Relaxed structures from a DFT study of an interstitial O2 molecule in amorphous Ga2O3

They can include metastable forms and reference structures, such as a clean host or a free molecule. Learned potentials proposed many of the starting structures, and made any amorphous part.

A periodic cell (Ga72O110, net moment 2 μB), relaxed in r2SCAN:
182
Lattice="12.8758 0 0 0 12.8758 0 0 0 12.8758" pbc="T T T"
O 12.746 6.207 0.014
O 1.697 0.83 0.101
O 0.049 3.164 0.064
O 2.984 3.496 0.153
Ga 1.064 7.682 0.174
O 2.551 8.903 0.219
Ga 11.109 9.507 0.187
O 7.895 6.223 0.348
O 1.238 11.109 0.309
Ga 11.33 2.246 0.716
Ga 3.85 7.827 0.838
Ga 1.535 2.484 0.864
Ga 4.738 3.134 0.941
O 2.538 6.52 0.931
O 12.026 0.494 1.016
O 12.694 8.87 0.996
O 8.293 12.062 0.963
Ga 6.938 10.781 1.141
O 4.627 1.247 1.15
O 10.729 4.359 1.175
Ga 6.715 7.399 1.216
O 6.337 4.093 1.306
O 9.516 2.067 1.44
O 7.575 9.043 1.384
Ga 12.196 5.417 1.522
O 10.396 9.393 1.913
Ga 1.231 10.451 2.036
Ga 8.837 0.501 2.145
Ga 2.627 5.204 2.223
O 4.813 8.621 2.197
O 5.558 11.442 2.153
O 3.843 3.779 2.531
O 0.792 4.841 2.508
Ga 5.484 0.378 2.57
O 11.72 2.38 2.637
O 11.398 6.726 2.58
O 1.561 2.335 2.728
Ga 11.921 8.483 2.701
O 2.763 11.105 2.702
O 7.163 1.146 2.775
O 6.292 6.465 2.786
Ga 8.837 9.239 2.832
Ga 11.982 0.227 2.863
Ga 6.993 4.745 2.869
Ga 9.985 3.222 3.001
O 8.812 4.742 3.077
O 0.953 8.823 3.105
Ga 4.283 10.315 3.125
O 12.819 11.385 3.128
O 10.172 12.777 3.296
O 3.36 6.331 3.519
Ga 0.105 3.365 3.56
O 8.862 7.538 3.638
O 8.011 10.668 3.566
Ga 10.09 6.008 3.712
Ga 3.17 2.472 3.771
Ga 4.926 7.392 3.788
O 4.414 1.018 3.936
O 11.17 4.4 4.088
O 6.418 3.651 4.268
O 9.223 2.152 4.413
O 11.38 9.152 4.405
Ga 7.378 2.007 4.499
Ga 1.986 8.454 4.55
O 3.769 8.853 4.498
O 12.255 0.899 4.629
O 6.221 8.401 4.737
Ga 12.613 10.492 4.777
O 4.693 11.224 4.824
Ga 10.362 0.695 5.074
O 2.26 1.392 5.137
Ga 7.708 7.421 5.111
O 6.913 0.297 5.235
O 3.108 3.829 5.225
Ga 7.787 11.45 5.173
O 0.401 3.827 5.334
Ga 3.176 5.661 5.297
Ga 3.621 12.777 5.324
O 10.76 6.486 5.434
O 1.741 6.893 5.476
O 5.022 6.093 5.571
O 1.105 9.588 5.726
Ga 10.555 8.272 5.816
Ga 5.207 9.682 5.758
Ga 0.586 0.214 5.941
Ga 11.832 4.941 5.898
O 7.778 5.672 5.854
O 9.334 12.114 5.943
Ga 6.238 4.516 5.971
O 12.07 11.683 6.063
O 2.116 11.967 6.08
Ga 1.714 2.836 6.196
O 8.754 8.536 6.156
O 6.822 10.482 6.471
O 6.865 2.688 6.572
Ga 6.291 0.833 6.873
O 10.38 1.387 6.876
O 4.528 0.428 7.022
O 0.541 1.587 7.172
O 4.563 8.675 7.183
O 11.281 9.15 7.236
Ga 1.906 10.406 7.237
O 12.832 5.942 7.302
Ga 1.377 7.08 7.306
O 10.999 4.208 7.455
O 3.042 6.124 7.478
Ga 5.059 6.881 7.516
Ga 9.334 0.036 7.633
Ga 7.546 9.157 7.61
O 5.291 4.875 7.742
Ga 8.305 6.035 7.679
O 6.935 7.344 7.705
Ga 11.675 10.911 7.782
O 2.385 3.187 7.882
O 7.667 0.649 8.073
Ga 11.037 2.507 8.167
O 3.494 10.782 8.233
O 0.569 11.321 8.164
Ga 7.825 2.638 8.323
Ga 3.445 4.555 8.321
O 9.902 6.659 8.251
O 1.464 8.647 8.268
O 7.765 4.524 8.548
Ga 11.533 5.663 8.645
Ga 3.897 12.561 8.627
O 10.507 12.049 8.708
Ga 10.532 8.476 8.835
Ga 1.265 2.023 8.916
O 8.9 9.273 8.866
Ga 4.567 9.32 9.01
O 6.411 9.877 9.14
O 2.278 0.418 9.22
O 9.427 2.335 9.231
O 12.336 2.319 9.421
O 6.259 2.576 9.388
O 4.812 7.421 9.445
Ga 6.027 4.416 9.485
O 11.891 7.417 9.481
O 11.647 9.998 9.646
Ga 0.409 9.02 9.83
Ga 1.047 12.03 9.77
O 5.276 12.591 9.868
O 4.112 4.292 9.98
O 1.978 6.06 10.096
O 12.222 5.026 10.296
Ga 7.833 9.736 10.345
O 1.584 2.998 10.53
O 1.56 10.432 10.496
Ga 10.817 11.668 10.633
O 4.223 9.71 10.823
O 12.614 12.704 10.811
Ga 5.792 1.553 10.866
O 6.485 5.506 10.898
Ga 5.848 7.239 10.942
Ga 12.631 3.345 11.012
O 2.677 6.371 11.025
O 9.048 10.873 11.018
Ga 9.171 1.961 11.068
O 7.524 8.095 11.146
Ga 5.19 11.244 11.129
O 3.948 1.436 11.227
Ga 3.289 3.187 11.212
Ga 11.851 6.727 11.284
O 0.49 8.003 11.335
O 7.442 0.965 11.409
O 10.047 5.871 11.381
O 9.909 0.322 11.478
O 10.819 2.829 11.761
O 8.391 3.546 11.901
O 5.517 3.186 12.035
Ga 8.914 7.189 11.999
O 10.437 8.221 11.974
Ga 2.591 10.356 11.999
Ga 8.317 12.289 11.967
O 6.705 10.967 12.115
Ga 9.935 4.381 12.389
Ga 6.892 4.455 12.424
O 11.414 11.105 12.359
O 3.873 11.666 12.396
Ga 0.012 12.346 12.634
Ga 3.446 0.496 12.763
O 5.343 7.335 12.762

A periodic cell (Ga72O110, net moment 2 μB), relaxed in HSE06:
182
Lattice="12.8758 0 0 0 12.8758 0 0 0 12.8758" pbc="T T T"
O 12.75 6.208 0.011
O 1.705 0.822 0.12
O 0.053 3.145 0.053
O 2.986 3.481 0.139
Ga 1.06 7.686 0.167
O 2.552 8.893 0.19
Ga 11.108 9.493 0.194
O 7.893 6.234 0.342
O 1.218 11.099 0.322
Ga 11.339 2.248 0.726
Ga 3.85 7.835 0.83
Ga 1.538 2.479 0.862
Ga 4.735 3.135 0.934
O 2.541 6.532 0.945
O 12.026 0.491 1.025
O 12.687 8.852 0.998
O 8.287 12.074 0.96
Ga 6.937 10.792 1.145
O 4.63 1.251 1.154
O 10.746 4.356 1.169
Ga 6.719 7.404 1.207
O 6.325 4.109 1.303
O 7.564 9.052 1.395
O 9.528 2.075 1.451
Ga 12.196 5.429 1.521
O 10.396 9.386 1.918
Ga 8.835 0.512 2.138
Ga 1.232 10.476 2.058
Ga 2.628 5.215 2.231
O 4.799 8.631 2.193
O 5.567 11.45 2.17
O 3.83 3.78 2.516
O 0.793 4.851 2.503
Ga 5.483 0.386 2.574
O 11.727 2.382 2.645
O 11.402 6.728 2.584
O 1.563 2.356 2.725
Ga 11.923 8.484 2.704
O 2.773 11.115 2.692
O 7.163 1.148 2.777
O 6.294 6.473 2.775
Ga 8.835 9.237 2.832
Ga 11.968 0.222 2.87
Ga 6.997 4.752 2.862
Ga 9.992 3.225 3.006
O 8.817 4.745 3.067
O 0.953 8.845 3.111
Ga 4.284 10.326 3.131
O 12.816 11.39 3.143
O 10.16 12.794 3.295
O 3.378 6.328 3.525
Ga 0.11 3.38 3.55
O 8.862 7.54 3.643
O 8.023 10.662 3.578
Ga 10.091 6.01 3.708
Ga 3.168 2.477 3.768
Ga 4.927 7.407 3.767
O 4.408 1.02 3.934
O 11.169 4.405 4.083
O 6.437 3.661 4.269
O 9.223 2.161 4.417
O 11.39 9.145 4.409
Ga 7.381 2.013 4.491
O 3.772 8.859 4.489
O 12.239 0.878 4.636
Ga 1.992 8.463 4.55
O 6.214 8.386 4.741
Ga 12.613 10.485 4.786
O 4.681 11.221 4.835
Ga 10.353 0.708 5.076
O 2.265 1.4 5.131
Ga 7.708 7.418 5.113
O 6.916 0.308 5.235
O 3.092 3.839 5.212
Ga 7.791 11.458 5.172
O 0.39 3.821 5.327
Ga 3.191 5.666 5.3
Ga 3.616 12.784 5.329
O 10.762 6.483 5.427
O 1.766 6.906 5.481
O 5.028 6.08 5.589
O 1.12 9.599 5.722
Ga 10.554 8.265 5.811
Ga 5.212 9.678 5.755
Ga 0.573 0.209 5.946
Ga 11.831 4.94 5.896
O 7.778 5.675 5.86
O 9.33 12.134 5.939
Ga 6.245 4.521 5.974
O 12.078 11.667 6.076
O 2.108 11.979 6.08
Ga 1.709 2.836 6.186
O 8.757 8.525 6.154
O 6.833 10.47 6.455
O 6.853 2.698 6.577
Ga 6.289 0.847 6.866
O 10.385 1.387 6.886
O 4.532 0.425 7.024
O 0.552 1.585 7.164
O 4.577 8.676 7.185
O 11.276 9.145 7.23
Ga 1.901 10.416 7.239
O 12.831 5.95 7.293
Ga 1.383 7.077 7.306
O 11.014 4.207 7.456
O 3.041 6.12 7.488
Ga 5.064 6.881 7.52
Ga 9.336 0.04 7.633
Ga 7.551 9.15 7.601
Ga 8.305 6.034 7.681
O 6.939 7.343 7.697
O 5.29 4.878 7.754
Ga 11.673 10.9 7.789
O 2.377 3.191 7.871
O 7.67 0.662 8.057
Ga 11.025 2.514 8.175
O 9.904 6.646 8.247
O 3.492 10.781 8.224
O 0.565 11.316 8.173
Ga 7.816 2.643 8.326
Ga 3.45 4.546 8.314
O 1.447 8.646 8.262
O 7.755 4.527 8.548
Ga 11.541 5.662 8.641
Ga 3.893 12.556 8.625
O 10.491 12.027 8.704
Ga 10.537 8.461 8.823
Ga 1.265 2.019 8.902
O 8.905 9.25 8.857
Ga 4.584 9.327 9.007
O 6.426 9.876 9.127
O 2.271 0.412 9.218
O 9.418 2.344 9.234
O 12.335 2.311 9.413
O 6.259 2.579 9.392
O 4.833 7.431 9.447
Ga 6.019 4.413 9.489
O 11.884 7.405 9.485
O 11.646 9.987 9.64
Ga 0.409 9.02 9.829
Ga 1.04 12.027 9.774
O 5.261 12.588 9.872
O 4.103 4.269 9.976
O 2.014 6.081 10.126
O 12.216 5.014 10.292
Ga 7.844 9.719 10.325
O 1.577 2.985 10.518
O 1.553 10.434 10.502
Ga 10.802 11.659 10.632
O 4.225 9.728 10.806
O 12.606 12.682 10.82
Ga 5.795 1.56 10.87
O 6.47 5.495 10.908
Ga 5.858 7.234 10.946
Ga 12.628 3.333 11.003
O 2.707 6.368 11.046
O 9.026 10.876 11.007
Ga 9.171 1.956 11.068
O 7.533 8.088 11.14
Ga 5.183 11.252 11.138
O 3.956 1.433 11.237
Ga 3.274 3.169 11.203
Ga 11.854 6.716 11.282
O 0.486 7.993 11.327
O 7.442 0.966 11.403
O 10.056 5.866 11.397
O 9.895 0.311 11.466
O 10.82 2.816 11.766
O 8.4 3.543 11.912
O 5.532 3.174 12.041
Ga 8.919 7.183 11.997
O 10.434 8.213 11.982
Ga 2.58 10.363 12.003
Ga 8.303 12.287 11.963
O 6.69 10.991 12.132
Ga 6.896 4.443 12.425
Ga 9.947 4.369 12.389
O 11.393 11.091 12.36
O 3.859 11.668 12.394
Ga 12.861 12.326 12.641
Ga 3.449 0.499 12.772
O 5.347 7.355 12.76

A periodic cell (Ga72O110, charge -1, net moment 1 μB), relaxed in r2SCAN:
182
Lattice="12.8758 0 0 0 12.8758 0 0 0 12.8758" pbc="T T T"
O 1.699 0.811 0.131
O 0.048 3.148 0.076
Ga 1.124 7.579 0.072
O 2.571 8.849 0.135
O 2.987 3.474 0.209
Ga 11.185 9.465 0.16
O 7.874 6.228 0.339
O 1.237 11.079 0.282
Ga 11.324 2.236 0.715
Ga 3.856 7.807 0.834
Ga 1.531 2.469 0.887
O 12.021 0.481 1.01
Ga 4.747 3.127 0.974
O 2.554 6.499 0.959
O 12.748 8.812 0.986
O 8.296 12.072 0.969
O 4.647 1.236 1.156
O 10.725 4.351 1.176
Ga 6.704 7.407 1.228
Ga 6.951 10.783 1.154
O 6.348 4.087 1.302
O 9.515 2.06 1.448
O 7.589 9.044 1.383
Ga 12.203 5.4 1.51
O 10.432 9.372 1.884
Ga 1.229 10.405 2.003
Ga 8.838 0.501 2.165
O 4.826 8.595 2.191
O 5.574 11.435 2.175
Ga 2.633 5.193 2.259
O 0.792 4.816 2.502
Ga 5.493 0.374 2.587
O 11.724 2.372 2.633
O 3.862 3.775 2.567
O 11.408 6.705 2.574
O 2.777 11.05 2.64
Ga 11.947 8.457 2.685
O 7.168 1.15 2.803
O 1.567 2.318 2.753
O 6.296 6.457 2.791
Ga 8.876 9.241 2.814
Ga 11.995 0.218 2.859
Ga 6.994 4.738 2.872
Ga 9.988 3.218 3.003
O 8.815 4.737 3.073
O 0.953 8.823 3.119
Ga 4.292 10.292 3.124
O 12.84 11.383 3.107
O 10.187 12.774 3.302
O 3.328 6.333 3.548
Ga 0.107 3.348 3.569
O 8.881 7.542 3.626
O 8.055 10.674 3.557
Ga 10.094 6.002 3.71
Ga 3.171 2.481 3.807
Ga 4.929 7.356 3.822
O 4.41 1.013 3.944
O 11.165 4.391 4.092
O 6.428 3.665 4.291
O 9.235 2.144 4.416
O 11.392 9.154 4.383
Ga 7.388 2.019 4.54
Ga 2.002 8.439 4.542
O 3.783 8.847 4.495
O 12.274 0.904 4.623
O 6.24 8.427 4.71
Ga 12.636 10.487 4.756
O 4.687 11.219 4.823
Ga 10.383 0.693 5.078
Ga 7.722 7.445 5.102
O 6.921 0.288 5.246
O 2.279 1.418 5.19
O 3.098 3.837 5.235
Ga 7.807 11.448 5.168
O 0.396 3.822 5.336
Ga 3.641 12.785 5.341
Ga 3.176 5.663 5.361
O 10.782 6.493 5.421
O 5.02 6.142 5.514
O 1.709 6.894 5.466
O 1.128 9.595 5.711
O 7.803 5.699 5.834
Ga 10.568 8.28 5.796
Ga 5.218 9.678 5.754
Ga 0.606 0.23 5.943
Ga 11.844 4.945 5.896
O 9.348 12.119 5.947
Ga 6.245 4.557 5.987
O 12.086 11.682 6.042
O 8.773 8.576 6.128
O 2.127 11.971 6.064
Ga 1.726 2.884 6.242
O 6.831 10.492 6.463
O 6.904 2.669 6.566
Ga 6.312 0.83 6.89
O 10.403 1.388 6.878
O 4.544 0.432 7.032
O 0.558 1.585 7.187
O 4.58 8.671 7.182
O 11.298 9.156 7.216
Ga 1.912 10.422 7.229
O 12.844 5.947 7.302
Ga 1.365 7.124 7.289
O 3.041 6.147 7.444
O 11.015 4.202 7.451
Ga 5.064 6.861 7.529
Ga 9.346 0.044 7.638
Ga 7.562 9.169 7.595
O 5.409 4.978 7.671
Ga 8.295 6.034 7.677
O 6.956 7.375 7.696
Ga 11.688 10.919 7.769
O 2.198 3.377 7.954
O 7.68 0.637 8.094
O 0.577 11.36 8.145
Ga 11.057 2.506 8.177
O 9.904 6.668 8.219
O 1.45 8.691 8.241
O 3.507 10.793 8.22
Ga 7.845 2.647 8.33
O 7.824 4.515 8.561
Ga 11.53 5.665 8.633
Ga 3.901 12.569 8.633
O 10.522 12.055 8.706
Ga 2.881 4.858 8.759
Ga 10.539 8.476 8.809
O 8.917 9.291 8.85
Ga 1.266 2.046 8.936
Ga 4.582 9.323 9.002
O 6.422 9.894 9.129
O 2.286 0.437 9.222
O 9.446 2.311 9.234
O 12.34 2.311 9.448
O 6.271 2.583 9.377
Ga 5.962 4.423 9.38
O 4.799 7.428 9.449
O 11.887 7.411 9.458
O 11.656 10.003 9.621
Ga 0.416 9.018 9.813
Ga 1.05 12.041 9.762
O 4.117 4.252 9.928
O 1.907 6.062 9.912
O 5.276 12.609 9.877
O 12.17 5.012 10.291
Ga 7.841 9.728 10.328
O 1.573 10.437 10.468
O 1.599 3.021 10.562
Ga 10.816 11.661 10.63
O 6.462 5.48 10.845
O 4.235 9.733 10.806
O 12.618 12.702 10.813
Ga 5.78 1.575 10.857
Ga 5.841 7.213 10.934
Ga 12.639 3.359 11.027
O 9.036 10.884 11.005
Ga 9.168 1.96 11.072
O 7.516 8.089 11.126
Ga 5.197 11.259 11.135
O 3.937 1.466 11.236
O 2.246 5.913 11.18
Ga 3.312 3.258 11.261
Ga 11.828 6.725 11.264
O 7.431 0.974 11.411
O 10.023 5.87 11.385
O 0.386 8.071 11.351
O 9.906 0.318 11.484
O 10.813 2.827 11.771
O 8.38 3.54 11.912
O 5.484 3.205 12.044
Ga 8.899 7.195 12
O 10.421 8.223 11.954
Ga 2.601 10.345 11.976
Ga 8.307 12.293 11.969
O 6.703 10.984 12.133
Ga 9.923 4.38 12.393
Ga 6.87 4.463 12.393
O 11.422 11.086 12.35
O 3.867 11.673 12.388
Ga 0.017 12.334 12.632
Ga 3.452 0.508 12.759
O 5.351 7.322 12.756
O 12.725 6.176 12.861

A periodic cell (Ga72O110, charge -1, net moment 1 μB), relaxed in HSE06:
182
Lattice="12.8758 0 0 0 12.8758 0 0 0 12.8758" pbc="T T T"
O 0.052 3.13 0.066
Ga 1.113 7.591 0.083
O 2.57 8.847 0.124
O 1.707 0.803 0.15
O 2.989 3.459 0.193
Ga 11.174 9.456 0.169
O 7.869 6.242 0.334
O 1.22 11.072 0.303
Ga 11.333 2.24 0.726
Ga 3.854 7.813 0.828
Ga 1.534 2.464 0.883
O 12.021 0.48 1.02
Ga 4.744 3.128 0.964
O 2.554 6.509 0.962
O 12.73 8.791 0.982
O 8.288 12.087 0.967
O 4.649 1.24 1.159
O 10.739 4.349 1.172
Ga 6.702 7.414 1.222
Ga 6.948 10.796 1.155
O 6.337 4.103 1.299
O 7.577 9.055 1.393
O 9.525 2.069 1.461
Ga 12.199 5.414 1.514
O 10.429 9.372 1.893
Ga 1.24 10.448 2.036
Ga 8.832 0.514 2.16
O 4.814 8.601 2.19
O 5.583 11.443 2.19
Ga 2.632 5.204 2.261
O 0.79 4.828 2.497
Ga 5.49 0.381 2.59
O 11.729 2.375 2.644
O 3.847 3.776 2.55
O 11.411 6.712 2.582
O 2.795 11.073 2.648
O 1.567 2.339 2.749
Ga 11.949 8.464 2.685
O 7.165 1.154 2.808
O 6.297 6.465 2.782
Ga 8.87 9.241 2.814
Ga 11.979 0.219 2.867
Ga 6.997 4.747 2.865
Ga 9.993 3.224 3.008
O 8.818 4.743 3.065
O 0.957 8.85 3.115
Ga 4.299 10.297 3.132
O 12.838 11.393 3.127
O 10.172 12.793 3.301
O 3.338 6.333 3.548
Ga 0.112 3.365 3.559
O 8.88 7.547 3.632
O 8.065 10.67 3.57
Ga 10.094 6.006 3.708
Ga 3.167 2.485 3.802
Ga 4.931 7.362 3.815
O 4.403 1.015 3.942
O 11.164 4.399 4.087
O 6.443 3.678 4.292
O 9.233 2.156 4.422
O 11.407 9.146 4.389
Ga 7.389 2.027 4.539
Ga 2.006 8.45 4.538
O 3.785 8.85 4.488
O 12.256 0.883 4.633
O 6.238 8.42 4.714
Ga 12.636 10.484 4.769
O 4.68 11.216 4.835
Ga 10.372 0.708 5.081
Ga 7.723 7.447 5.105
O 6.924 0.297 5.247
O 2.282 1.424 5.183
O 3.08 3.848 5.221
Ga 7.812 11.457 5.168
O 0.383 3.816 5.33
Ga 3.635 12.79 5.343
Ga 3.183 5.67 5.359
O 10.78 6.49 5.418
O 5.024 6.138 5.515
O 1.725 6.909 5.466
O 1.143 9.607 5.707
O 7.801 5.706 5.838
Ga 10.57 8.274 5.793
Ga 5.226 9.678 5.753
Ga 0.595 0.225 5.947
Ga 11.841 4.945 5.895
O 9.347 12.138 5.944
Ga 6.25 4.566 5.988
O 8.779 8.567 6.128
O 12.095 11.668 6.06
O 2.121 11.982 6.068
Ga 1.72 2.883 6.23
O 6.845 10.483 6.452
O 6.895 2.676 6.565
Ga 6.31 0.84 6.885
O 10.404 1.389 6.889
O 4.548 0.426 7.033
O 0.567 1.582 7.179
O 4.597 8.675 7.183
O 11.294 9.15 7.215
Ga 1.909 10.429 7.231
O 12.841 5.956 7.293
Ga 1.37 7.12 7.287
O 3.044 6.144 7.433
O 11.029 4.202 7.453
Ga 5.075 6.869 7.529
Ga 9.351 0.045 7.639
Ga 7.569 9.166 7.59
O 5.411 4.987 7.674
Ga 8.299 6.035 7.676
O 6.964 7.376 7.687
Ga 11.689 10.907 7.78
O 2.196 3.37 7.941
O 7.686 0.647 8.077
Ga 11.045 2.513 8.185
O 9.908 6.657 8.218
O 1.436 8.687 8.236
O 3.504 10.79 8.216
O 0.576 11.349 8.158
Ga 7.84 2.649 8.329
O 7.816 4.516 8.551
Ga 11.539 5.663 8.631
Ga 3.897 12.564 8.631
Ga 2.908 4.841 8.732
O 10.509 12.032 8.705
Ga 10.546 8.463 8.803
O 8.922 9.27 8.847
Ga 1.264 2.04 8.922
Ga 4.597 9.329 9.002
O 6.436 9.892 9.121
O 2.279 0.427 9.22
O 9.437 2.321 9.238
O 12.338 2.302 9.439
O 6.276 2.584 9.378
Ga 5.963 4.42 9.379
O 4.821 7.437 9.449
O 11.88 7.399 9.466
O 11.658 9.99 9.62
Ga 0.419 9.013 9.817
Ga 1.046 12.036 9.77
O 4.119 4.218 9.913
O 1.937 6.021 9.897
O 5.261 12.607 9.88
O 12.161 4.997 10.29
Ga 7.851 9.713 10.314
O 1.564 10.436 10.483
O 1.589 2.994 10.552
Ga 10.803 11.654 10.634
O 4.236 9.748 10.795
O 12.613 12.68 10.824
Ga 5.782 1.586 10.859
O 6.45 5.471 10.852
Ga 5.851 7.208 10.938
Ga 12.636 3.344 11.019
O 9.016 10.886 10.999
Ga 9.166 1.957 11.073
O 2.246 5.849 11.149
O 7.523 8.083 11.122
Ga 5.188 11.268 11.142
O 3.945 1.467 11.244
Ga 3.293 3.246 11.247
Ga 11.839 6.71 11.264
O 0.407 8.038 11.336
O 7.43 0.978 11.405
O 10.035 5.868 11.408
O 9.891 0.309 11.471
O 10.813 2.815 11.777
O 8.389 3.54 11.921
O 5.5 3.195 12.048
Ga 8.905 7.191 12.001
O 10.417 8.221 11.96
Ga 2.592 10.349 11.986
Ga 8.293 12.294 11.965
O 6.688 11.007 12.147
Ga 9.936 4.369 12.393
Ga 6.875 4.453 12.393
O 11.406 11.075 12.353
O 3.852 11.677 12.386
Ga 12.871 12.317 12.642
Ga 3.455 0.514 12.764
O 5.351 7.34 12.753
O 12.728 6.176 12.865

A periodic cell (Ga72O110, charge -2), relaxed in r2SCAN:
182
Lattice="12.8758 0 0 0 12.8758 0 0 0 12.8758" pbc="T T T"
O 1.717 0.816 0.132
O 0.076 3.153 0.063
O 3.014 3.455 0.204
Ga 11.143 9.567 0.211
O 1.27 11.102 0.208
O 7.867 6.25 0.353
Ga 11.352 2.267 0.72
Ga 3.871 7.834 0.846
Ga 1.551 2.472 0.88
O 2.771 6.354 0.878
O 12.052 0.506 1.009
Ga 4.769 3.117 0.959
O 8.292 12.093 0.955
O 4.668 1.224 1.137
O 12.679 9.081 1.091
Ga 6.937 10.807 1.141
O 10.779 4.39 1.151
Ga 6.686 7.42 1.235
O 6.377 4.07 1.289
O 9.533 2.085 1.444
O 7.545 9.064 1.391
Ga 12.253 5.472 1.484
O 10.316 9.374 1.891
Ga 1.124 10.264 1.889
Ga 8.857 0.517 2.147
O 4.836 8.586 2.207
O 5.548 11.44 2.161
Ga 2.685 5.178 2.27
O 0.823 4.857 2.49
O 11.383 6.738 2.527
O 2.726 10.86 2.484
Ga 5.504 0.374 2.578
O 11.741 2.407 2.634
O 3.905 3.756 2.571
O 1.58 2.353 2.749
Ga 11.896 8.498 2.681
O 7.182 1.149 2.796
O 6.279 6.442 2.778
Ga 8.801 9.243 2.846
Ga 12.024 0.197 2.85
Ga 7.012 4.742 2.855
Ga 10.013 3.239 3.002
O 8.834 4.748 3.054
Ga 4.255 10.277 3.108
O 0.003 11.392 3.096
O 0.9 8.751 3.183
O 10.202 12.785 3.282
Ga 0.12 3.399 3.555
O 3.316 6.338 3.565
O 8.853 7.536 3.642
O 8.009 10.709 3.554
Ga 10.105 6.025 3.696
Ga 3.182 2.486 3.807
Ga 4.934 7.343 3.832
O 4.41 1.008 3.929
O 11.179 4.424 4.092
O 6.457 3.667 4.281
O 9.253 2.154 4.407
O 11.355 9.213 4.374
Ga 7.409 2.025 4.526
O 3.782 8.83 4.504
O 12.285 0.908 4.609
Ga 1.996 8.404 4.555
O 6.252 8.427 4.703
Ga 12.678 10.482 4.725
O 4.654 11.219 4.793
Ga 10.402 0.7 5.061
Ga 7.724 7.445 5.144
O 6.912 0.313 5.245
O 2.291 1.431 5.187
O 3.113 3.837 5.23
Ga 7.796 11.475 5.168
O 0.408 3.848 5.331
Ga 3.648 12.803 5.345
Ga 3.191 5.662 5.39
O 10.817 6.531 5.402
O 5.051 6.128 5.491
O 1.722 6.882 5.518
O 1.151 9.606 5.711
Ga 5.208 9.678 5.729
O 7.848 5.688 5.835
Ga 10.58 8.313 5.784
Ga 0.606 0.229 5.94
Ga 11.868 4.985 5.906
O 9.346 12.144 5.933
Ga 6.278 4.565 5.974
O 12.1 11.679 6.021
O 8.786 8.622 6.11
O 2.137 11.985 6.057
Ga 1.732 2.899 6.24
O 6.814 10.511 6.445
O 6.935 2.688 6.568
Ga 6.325 0.863 6.896
O 10.423 1.404 6.863
O 4.558 0.452 7.025
O 0.561 1.592 7.176
O 4.591 8.669 7.165
O 11.318 9.166 7.213
Ga 1.923 10.426 7.223
O 12.863 5.96 7.335
O 11.025 4.226 7.445
O 3.108 6.118 7.426
Ga 1.425 7.1 7.361
Ga 5.076 6.856 7.525
Ga 9.363 0.068 7.626
O 6.981 7.393 7.633
Ga 7.571 9.195 7.576
O 5.483 4.992 7.656
Ga 8.311 6.035 7.686
Ga 11.71 10.929 7.754
O 2.183 3.405 7.95
O 7.696 0.649 8.091
O 0.593 11.388 8.126
Ga 11.079 2.527 8.161
O 9.921 6.684 8.203
O 1.461 8.709 8.24
O 3.532 10.805 8.189
Ga 7.867 2.671 8.334
O 7.86 4.531 8.601
Ga 3.913 12.577 8.623
Ga 11.549 5.677 8.662
O 10.536 12.067 8.685
Ga 2.813 4.898 8.822
Ga 10.548 8.488 8.794
O 8.929 9.307 8.832
Ga 1.278 2.061 8.928
Ga 4.604 9.328 8.975
O 6.444 9.91 9.099
O 2.301 0.449 9.209
O 9.469 2.317 9.223
O 12.355 2.336 9.438
O 6.288 2.589 9.368
Ga 5.956 4.429 9.378
O 4.849 7.438 9.417
O 11.873 7.43 9.487
O 11.673 10.024 9.612
O 1.793 6.063 9.81
Ga 0.426 9.018 9.816
Ga 1.072 12.043 9.754
O 4.118 4.206 9.877
O 5.29 12.614 9.862
O 12.088 5.017 10.332
Ga 7.851 9.737 10.309
O 1.613 10.433 10.42
O 1.611 3.021 10.563
Ga 10.826 11.686 10.609
Ga 5.788 1.584 10.848
O 6.444 5.491 10.848
O 4.269 9.722 10.774
O 12.638 12.72 10.79
Ga 5.832 7.23 10.938
Ga 12.659 3.389 11.019
O 9.039 10.902 10.983
Ga 9.184 1.986 11.068
O 2.465 6.008 11.133
O 7.528 8.103 11.11
Ga 5.197 11.259 11.118
O 3.951 1.465 11.234
Ga 3.327 3.267 11.253
Ga 11.792 6.811 11.314
O 7.44 0.999 11.411
O 10.012 5.935 11.421
O 0.38 8.122 11.388
O 9.904 0.337 11.454
O 10.828 2.834 11.774
O 8.407 3.574 11.896
O 5.502 3.212 12.029
Ga 8.894 7.251 12.047
O 10.43 8.271 12.012
Ga 2.586 10.298 11.969
Ga 8.311 12.31 11.951
O 6.707 11.008 12.12
O 11.395 11.161 12.341
Ga 9.963 4.407 12.374
Ga 6.887 4.476 12.383
Ga 1.555 7.071 12.362
O 3.866 11.649 12.363
Ga 0.039 12.355 12.614
Ga 3.461 0.485 12.745
O 5.377 7.394 12.745
O 12.809 6.17 12.811
O 2.563 8.703 12.862
